Relaxed crystal structures

Li2MoF6 (P42/mnm), relaxed in r2SCAN:
{"group": "P4_2/mnm", "cell": {"a": 4.643, "c": 9.211}, "sites": [["Li", "4e", 0, 0, 0.3355], ["Mo", "2a", 0, 0, 0], ["F", "4f", 0.2964, 0.2964, 0], ["F", "8j", 0.3058, 0.3058, 0.3368]]}

LiMnVF6 (P42nm), relaxed in r2SCAN:
{"group": "P4_2nm", "cell": {"a": 4.709, "c": 9.379}, "sites": [["Li", "2a", 0, 0, 0], ["Mn", "2a", 0, 0, 0.3337], ["V", "2a", 0, 0, 0.6677], ["F", "4c", 0.3034, 0.3034, 0.0125], ["F", "4c", 0.3107, 0.3107, 0.3269], ["F", "4c", 0.2892, 0.2892, 0.6646]]}

LiTiVF6 (C2/c), relaxed in r2SCAN:
{"group": "C2/c", "cell": {"a": 5.102, "b": 8.744, "c": 9.045, "beta": 89.88}, "sites": [["Li", "4e", 0, 0.3299, 0.25], ["V", "4a", 0, 0, 0], ["Ti", "4e", 0, 0.6664, 0.25], ["F", "8f", 0.6616, 0.0032, 0.1306], ["F", "8f", 0.1694, 0.1677, 0.1309], ["F", "8f", 0.1637, 0.8292, 0.1313]]}

LiTiVF6 (C2/c), relaxed in r2SCAN:
{"group": "C2/c", "cell": {"a": 5.022, "b": 8.881, "c": 9.045, "beta": 90.24}, "sites": [["Li", "4e", 0, 0.34, 0.25], ["V", "4a", 0, 0, 0], ["Ti", "4e", 0, 0.6671, 0.25], ["F", "8f", 0.664, 0.0011, 0.1316], ["F", "8f", 0.1788, 0.1672, 0.1311], ["F", "8f", 0.1673, 0.8314, 0.1302]]}

LiCrVF6 (R3), relaxed in r2SCAN:
{"group": "R3", "cell": {"a": 5.042, "c": 14.035}, "sites": [["Li", "3a", 0, 0, 0.29], ["Cr", "3a", 0, 0, -0.015], ["V", "3a", 0, 0, 0.4877], ["F", "9b", 0.0458, 0.3411, 0.0585], ["F", "9b", 0.9893, 0.6803, 0.9042]]}

LiCrVF6 (P312), relaxed in PBE+U:
{"group": "P312", "cell": {"a": 5.078, "c": 4.506}, "sites": [["Li", "1d", "1/3", "2/3", 0.5], ["Cr", "1a", 0, 0, 0], ["V", "1f", "2/3", "1/3", 0.5], ["F", "6l", 0.3159, 0.9941, 0.2484]]}
